Relaxed point defects in Mg3OsI8 (P63mc)

Each is one defect in a periodic cell, named by the atoms that it adds and removes. Nearby atoms may have rearranged, and its site needn't be the most stable one. Unless it was free, the lattice is the bulk crystal's, which may come from another functional.

Li in place of one Mg atom (I48LiMg17Os6, charge +1), loosely relaxed in r2SCAN+rVV10:
72
Lattice="0 0 13.442 12.3181 7.1119 0 0 14.2237 0" pbc="T T T"
Mg 10.245 5.917 0.002
Mg 4.091 9.481 0.003
Os 8.205 9.479 0
Mg 2.048 13.041 0.002
Mg 6.21 13.034 0.012
Li 10.251 13.024 0.009
Mg 8.224 16.528 0.005
I 2.17 3.465 1.567
I 8.186 7.25 1.567
I 0.009 7.28 1.583
I 10.109 10.549 1.59
I 1.907 10.586 1.569
I 6.272 10.576 1.572
I 4.097 14.371 1.559
I 6.022 17.693 1.572
I 10.387 17.702 1.563
I 4.092 7.097 1.69
I 8.186 14.224 1.72
I 12.309 21.326 1.696
I 0.004 9.491 5.049
I 8.215 9.484 5.05
I 4.111 16.594 5.041
I 0.001 2.516 5.159
I 1.918 5.854 5.151
I 6.287 5.858 5.158
I 10.129 5.855 5.16
I 4.103 9.625 5.158
I 2.18 12.969 5.159
I 6.025 12.961 5.155
I 10.391 12.968 5.152
I 8.215 16.74 5.154
Mg 2.057 1.191 6.727
Mg 4.101 4.735 6.722
Mg 2.043 8.299 6.73
Mg 6.163 8.302 6.732
Mg 10.257 8.305 6.733
Os 4.104 11.85 6.723
Mg 8.213 11.853 6.729
Os 12.315 11.856 6.72
Mg 6.159 15.409 6.725
Mg 10.268 15.408 6.728
Os 8.208 18.961 6.725
Mg 12.315 18.961 6.731
I 1.921 3.629 8.285
I 6.285 3.632 8.292
I 8.207 6.959 8.293
I 2.183 10.745 8.294
I 6.026 10.744 8.291
I 10.398 10.75 8.293
I 4.104 14.074 8.286
I 12.314 14.073 8.293
I 10.132 17.854 8.292
I 4.098 7.107 8.438
I 12.308 7.109 8.437
I 8.205 14.221 8.441
I 8.193 4.729 11.775
I 12.299 11.839 11.763
I 4.089 11.856 11.777
I 10.386 15.514 11.85
I 2.161 1.259 11.88
I 4.072 4.585 11.864
I 1.921 8.369 11.862
I 6.27 8.357 11.874
I 10.118 8.354 11.864
I 8.17 11.664 11.854
I 6.011 15.471 11.856
I 12.305 18.81 11.869
Os 4.1 2.369 13.437
Mg 1.96 5.91 13.434
Mg 6.134 5.896 13.44
Mg 12.268 9.538 13.438
Os 12.306 16.577 13.435

Li in place of one Mg atom (I48LiMg17Os6, atomic moments summing to 0.9 μB), relaxed in r2SCAN+rVV10:
72
Lattice="0 0 13.442 12.3181 7.1119 0 0 14.2237 0" pbc="T T T"
Mg 8.237 16.538 0.004
I 2.19 3.48 1.56
I 0.033 7.291 1.577
I 8.212 7.255 1.559
I 1.929 10.6 1.556
I 6.287 10.599 1.562
I 10.135 10.559 1.569
I 4.118 14.37 1.556
I 6.041 17.702 1.559
I 10.399 17.716 1.565
I 4.112 7.111 1.694
I 0.018 14.225 1.69
I 8.205 14.234 1.715
I 0.004 9.493 5.034
I 8.214 9.484 5.032
I 4.114 16.595 5.023
I 10.392 12.972 5.144
I 0.005 2.514 5.155
I 1.931 5.859 5.151
I 6.285 5.86 5.152
I 10.146 5.86 5.157
I 4.109 9.626 5.153
I 2.177 12.972 5.154
I 6.036 12.966 5.153
I 8.219 16.739 5.155
Mg 2.066 1.194 6.716
Os -0.001 4.746 6.711
Mg 4.108 4.736 6.713
Os 8.213 4.743 6.715
Mg 2.05 8.302 6.719
Mg 6.167 8.303 6.719
Mg 10.264 8.308 6.72
Mg 0.004 11.853 6.724
Os 4.106 11.854 6.714
Mg 8.22 11.856 6.717
Mg 6.162 15.411 6.715
Mg 10.273 15.409 6.72
I 1.934 3.633 8.267
I 6.283 3.628 8.276
I 0.007 6.971 8.275
I 8.216 6.971 8.277
I 2.18 10.741 8.282
I 6.038 10.744 8.271
I 10.394 10.744 8.277
I 4.113 14.081 8.274
I 10.143 17.855 8.274
I 0.004 0.006 8.436
I 4.105 7.111 8.435
I 8.212 14.227 8.439
I 0.004 4.735 11.746
I 8.212 4.743 11.769
I 8.189 11.681 11.848
I 4.103 11.851 11.763
I 10.404 15.524 11.846
I 2.178 1.269 11.869
I 4.097 4.598 11.873
I 1.938 8.379 11.869
I 6.288 8.362 11.86
I 10.143 8.364 11.863
I 0.012 11.71 11.863
I 6.039 15.485 11.855
Mg 1.983 5.911 13.431
Mg 6.153 5.905 13.439
Os -0.001 9.48 13.434
Mg 4.113 9.486 13.44
Os 8.216 9.485 13.432
Mg 12.301 9.55 13.429
Li 10.263 13.03 13.438
Mg 2.075 13.06 13.434
Mg 6.223 13.05 13.439
Os 4.116 16.593 13.431
Mg 10.269 20.149 13.437

Li in place of one Mg atom (I128LiMg47Os16, charge -1), relaxed in r2SCAN+rVV10:
192
Lattice="-12.3181 -7.1119 -13.442 -12.3181 -7.1119 13.442 -8.2121 14.2237 -13.442" pbc="T T T"
I -18.359 5.858 -21.734
Mg -18.473 1.182 -20.159
Os -24.637 4.738 -20.168
Mg -20.528 4.738 -20.165
Os -16.426 4.743 -20.17
I -26.565 3.622 -18.602
I -22.702 3.625 -18.606
I -18.355 3.629 -18.604
I -14.498 3.63 -18.602
I -16.426 6.973 -18.607
I -16.424 -0.002 -18.445
I -20.53 -2.368 -15.12
I -16.423 4.73 -15.122
I -12.322 11.842 -15.137
I -16.445 -2.542 -15.018
I -26.806 1.253 -15.004
I -22.47 1.258 -15.016
I -18.604 1.255 -15.019
I -14.238 1.284 -15.013
I -20.541 4.599 -15.019
I -12.315 4.623 -15.013
I -18.36 8.36 -15.008
I -14.496 8.364 -15.005
Os -20.531 2.368 -13.455
Os -16.44 -4.769 -13.446
Mg -12.363 -4.657 -13.443
Mg -26.694 -1.184 -13.44
Mg -22.561 -1.188 -13.444
Mg -18.384 -1.191 -13.44
Li -14.361 -1.185 -13.43
Mg -16.379 2.288 -13.436
Mg -24.636 2.373 -13.442
Os -12.302 2.391 -13.445
Mg -22.585 5.917 -13.445
Mg -18.463 5.9 -13.449
Mg -14.376 5.903 -13.44
Mg -10.268 5.913 -13.442
Mg -12.321 9.483 -13.442
I -16.425 -7 -11.875
I -14.506 -3.663 -11.877
I -22.711 -3.631 -11.881
I -18.364 -3.644 -11.883
I -28.734 0.139 -11.879
I -20.525 0.132 -11.902
I -12.291 0.162 -11.876
I -26.805 3.48 -11.878
I -22.462 3.483 -11.889
I -18.594 3.48 -11.899
I -14.238 3.493 -11.879
I -10.365 3.498 -11.875
I -16.428 7.251 -11.88
I -10.142 10.596 -11.893
I -12.318 -7.111 -11.734
I -24.637 -0.005 -11.724
I -16.451 0.012 -11.69
I -20.527 7.106 -11.729
I -12.317 7.12 -11.719
I -16.429 -4.75 -8.409
I -24.64 -4.74 -8.41
I -8.213 -4.739 -8.412
I -20.528 2.369 -8.419
I -12.318 2.375 -8.41
I -8.208 9.479 -8.415
I -18.36 -8.368 -8.286
I -14.493 -8.367 -8.286
I -28.741 -4.601 -8.29
I -20.535 -4.605 -8.284
I -12.318 -4.603 -8.287
I -26.81 -1.252 -8.288
I -22.465 -1.256 -8.287
I -18.603 -1.261 -8.293
I -14.248 -1.254 -8.296
I -10.387 -1.254 -8.287
I -24.636 2.512 -8.295
I -16.425 2.514 -8.292
I -8.215 2.507 -8.29
I -18.356 5.856 -8.288
I -14.49 5.856 -8.285
I -10.147 5.858 -8.289
I -6.281 5.852 -8.29
I -12.316 9.621 -8.292
Mg -20.532 -9.487 -6.719
Mg -26.687 -5.926 -6.709
Mg -22.59 -5.925 -6.713
Mg -18.474 -5.924 -6.719
Mg -14.376 -5.921 -6.724
Mg -10.266 -5.922 -6.723
Mg -24.64 -2.376 -6.715
Os -20.533 -2.371 -6.725
Mg -16.422 -2.374 -6.737
Os -12.32 -2.37 -6.726
Mg -8.218 -2.371 -6.722
Mg -26.695 1.191 -6.724
Mg -22.578 1.189 -6.726
Mg -18.476 1.184 -6.733
Mg -14.368 1.184 -6.733
Mg -10.272 1.188 -6.725
Mg -6.16 1.191 -6.717
Mg -20.53 4.738 -6.724
Os -16.425 4.74 -6.725
Mg -12.317 4.732 -6.721
Os -8.216 4.738 -6.728
Mg -14.375 8.298 -6.723
Mg -10.258 8.296 -6.722
I -24.633 -7.256 -5.164
I -16.424 -7.258 -5.16
I -22.464 -3.482 -5.154
I -18.599 -3.481 -5.164
I -14.253 -3.483 -5.161
I -10.388 -3.484 -5.159
I -6.037 -3.486 -5.161
I -20.527 -0.138 -5.165
I -12.319 -0.14 -5.162
I -22.704 3.629 -5.164
I -18.356 3.624 -5.163
I -14.496 3.624 -5.16
I -10.145 3.626 -5.157
I -6.285 3.628 -5.163
I -16.426 6.972 -5.161
I -8.208 6.969 -5.164
I -20.529 -7.112 -5
I -12.32 -7.111 -5.001
I -24.638 0.007 -5.008
I -16.424 -0.003 -5.008
I -8.216 -0.001 -5.001
I -12.319 7.112 -5.004
I -24.618 -9.496 -1.711
I -16.425 -9.48 -1.689
I -20.522 -2.367 -1.698
I -12.318 -2.374 -1.692
I -16.426 4.741 -1.688
I -22.47 -12.967 -1.554
I -20.537 -9.618 -1.553
I -18.351 -5.854 -1.57
I -14.488 -5.859 -1.572
I -22.699 -5.845 -1.57
I -16.421 -2.51 -1.567
I -8.212 -2.516 -1.566
I -6.062 1.237 -1.57
I -2.184 1.245 -1.567
I -22.46 1.255 -1.568
I -18.592 1.254 -1.571
I -14.253 1.254 -1.57
I -10.393 1.253 -1.567
I -20.53 4.6 -1.578
I -12.318 4.601 -1.561
Os -20.529 -11.854 -0.001
Mg -22.678 -8.303 -0.004
Mg -18.494 -8.3 0.002
Mg -20.547 -4.75 -0.001
Os -16.418 -4.743 -0.007
Mg -12.318 -4.745 0
Os -8.217 -4.745 -0.002
Mg -18.487 -1.189 -0.001
Mg -14.369 -1.188 0
Mg -10.263 -1.188 -0.001
Mg -6.15 -1.18 0.002
Mg -2.055 -1.17 -0.003
Os -20.526 2.372 -0.01
Mg -16.425 2.378 0.001
Os -12.323 2.367 -0.003
Mg -8.2 2.382 -0.002
Mg -18.487 5.944 0.002
I -22.452 -10.743 1.569
I -16.421 -6.975 1.556
I -18.351 -3.627 1.553
I -14.492 -3.625 1.563
I -10.15 -3.629 1.561
I -6.286 -3.628 1.561
I -20.532 0.147 1.557
I -12.32 0.135 1.559
I -18.596 3.488 1.555
I -14.25 3.483 1.565
I -20.525 -7.115 1.708
I -16.428 0 1.72
I -8.22 -0.008 1.722
I -16.426 -4.742 5.031
I -8.211 -4.742 5.024
I -12.318 -4.604 5.149
I -18.36 -8.365 5.156
I -14.494 -8.362 5.155
I -14.25 -1.252 5.151
I -10.385 -1.252 5.151
Os -16.426 -9.483 6.714
Mg -14.375 -5.918 6.728
Mg -10.262 -5.922 6.722
Mg -16.422 -2.374 6.729
Os -12.317 -2.372 6.712
I -16.427 -7.256 8.28
I -14.247 -3.483 8.28
I -10.384 -3.485 8.274
I -12.318 -7.111 8.44
